Relaxed surfaces of KReO4 (I41/a)

Miller indices refer to the conventional cell with roughly a = 5.7 Å, c = 12.7 Å. A slab's termination, or an adsorbate's site, needn't be the most stable one. Unless it was free, the lattice is the bulk crystal's, which may come from another functional.

A (001) slab (4 K, 16 O and 4 Re atoms), relaxed in r2SCAN:
24
Lattice="5.6993 0 0 0 5.6993 0 0 0 26.9016" pbc="T T F"
O 0.757 0.243 7.826
O 4.942 2.607 7.826
Re 0 1.425 8.824
K 2.85 4.275 8.776
O 4.471 0.654 9.784
O 1.229 2.196 9.784
O 4.463 3.554 10.895
O 1.236 4.995 10.895
K 2.85 1.425 11.899
Re 0 4.275 11.872
O 0.71 3.047 12.863
O 4.989 5.502 12.863
O 3.56 3.047 14.039
O 2.139 5.502 14.039
K 0 1.425 15.002
Re 2.85 4.275 15.029
O 1.614 3.554 16.006
O 4.086 4.995 16.006
O 1.621 0.654 17.118
O 4.078 2.196 17.118
Re 2.85 1.425 18.078
K 0 4.275 18.126
O 3.607 0.243 19.075
O 2.092 2.607 19.075

A (112) slab (8 K, 32 O and 8 Re atoms), relaxed in r2SCAN:
48
Lattice="7.4342 0 0 0 8.0601 0 0 0 29.0965" pbc="T T F"
O 3.871 0.766 7.792
O 7.243 0.332 8.625
O 1.984 6.653 8.962
O 6.805 5.637 9.167
Re 4.027 1.093 9.457
K 0.243 2.946 9.523
Re 0.382 7.016 9.486
O 5.045 2.496 9.637
K 4.141 5.182 9.57
O 2.46 1.487 10.101
O 4.69 7.769 10.276
O 1.771 4.614 11.166
O 0.377 7.374 11.186
O 4.962 4.426 12.038
O 7.138 2.648 12.24
O 4.531 1.676 12.627
K 1.855 0.995 12.831
Re 1.848 5.019 12.849
K 5.571 7.083 12.845
Re 5.572 3.035 12.869
O 2.872 6.4 13.049
O 0.276 5.385 13.475
O 2.487 3.665 13.717
O 7.024 0.648 14.535
O 5.66 3.382 14.561
O 2.763 0.365 15.379
O 4.973 6.706 15.622
O 2.377 5.691 16.047
Re 7.111 0.995 16.228
Re 3.402 7.071 16.247
K 3.394 3.035 16.266
K 7.113 5.007 16.252
O 0.719 2.354 16.47
O 5.546 1.382 16.857
O 0.288 7.664 17.059
O 4.873 4.717 17.91
O 3.478 7.476 17.93
O 0.559 4.321 18.821
O 2.789 2.543 18.995
O 0.205 1.534 19.459
K 1.108 6.908 19.527
K 5.007 1.084 19.573
Re 1.222 2.937 19.64
Re 4.868 5.074 19.61
O 5.878 6.453 19.93
O 3.265 5.437 20.135
O 5.44 3.698 20.472
O 1.379 3.264 21.304

A (101) slab (4 K, 16 O and 4 Re atoms), relaxed in r2SCAN:
24
Lattice="5.6993 0 0 -2.8497 6.8664 0 0 0 24.6343" pbc="T T F"
O 2.526 3.523 7.914
K 4.239 1.41 8.011
O 0.81 5.704 8.313
O -2.093 6.806 8.833
Re 1.419 4.253 9.017
O 0.096 3.158 9.278
O 2.659 1.476 10.191
Re 1.43 0.269 10.384
O 2.198 4.599 10.528
O -0.71 5.713 11.072
O 0.169 0.85 11.422
K 4.272 3.121 11.718
K 1.427 5.881 12.917
O 2.68 1.286 13.213
O 0.71 3.289 13.563
O 3.502 4.403 14.107
Re 1.42 1.867 14.25
O 0.19 0.659 14.443
O -0.096 5.844 15.356
Re -1.419 4.75 15.617
O 2.093 2.196 15.801
O -0.81 3.298 16.322
K 4.31 0.725 16.623
O 3.173 5.479 16.72

A (114) slab (10 K, 40 O and 10 Re atoms), relaxed in r2SCAN:
60
Lattice="8.0601 0 0 4.03 10.1976 0 0 0 29.9105" pbc="T T F"
O 7.684 5.045 7.802
Re 7.207 4.813 9.427
K 3.055 4.994 9.47
O 7.785 8.145 9.605
O 6.914 3.132 9.662
O 5.739 5.706 9.756
O 10.555 7.629 10.029
O 3.208 2.376 10.274
O 8.536 5.295 10.448
K 5.186 8.253 10.602
Re 9.138 8.444 10.629
O 9.436 10.14 10.647
O 2.492 0.11 11.811
Re 2.911 1.793 11.864
K 6.931 1.721 11.954
O 3.676 4.959 12.1
O 8.751 7.913 12.238
O 1.547 2.655 12.496
O 6.409 4.341 12.558
O 11.527 9.206 12.665
O 4.306 2.027 12.869
O 5.452 6.932 13.039
Re 5.049 5.249 13.116
K 9.063 5.273 13.12
Re 11.136 8.746 14.288
K 7.104 8.802 14.295
O 10.769 7.057 14.373
O 7.646 1.767 14.616
O 4.676 4.762 14.733
O 9.76 9.656 14.814
O 2.33 1.184 15.097
O 7.415 6.077 15.177
O 4.444 9.073 15.295
O 9.382 3.783 15.537
K 4.986 2.037 15.615
Re 0.954 2.093 15.622
K 3.027 5.567 16.79
Re 7.041 5.59 16.795
O 6.638 3.908 16.872
O 7.785 8.812 17.041
O 8.623 1.633 17.245
O 5.681 6.498 17.352
O 10.544 8.185 17.414
O 3.339 2.927 17.672
O 8.414 5.88 17.81
Re 9.18 9.046 18.046
K 5.159 9.118 17.956
O 5.568 0.532 18.099
O 2.654 0.7 19.264
Re 2.952 2.395 19.282
K 6.904 2.587 19.309
O 3.554 5.544 19.463
O 8.882 8.464 19.637
O 1.535 3.211 19.882
O 6.351 5.133 20.155
O 5.176 7.707 20.249
O 4.305 2.694 20.306
K 9.035 5.846 20.44
Re 4.883 6.026 20.483
O 4.406 5.795 22.108
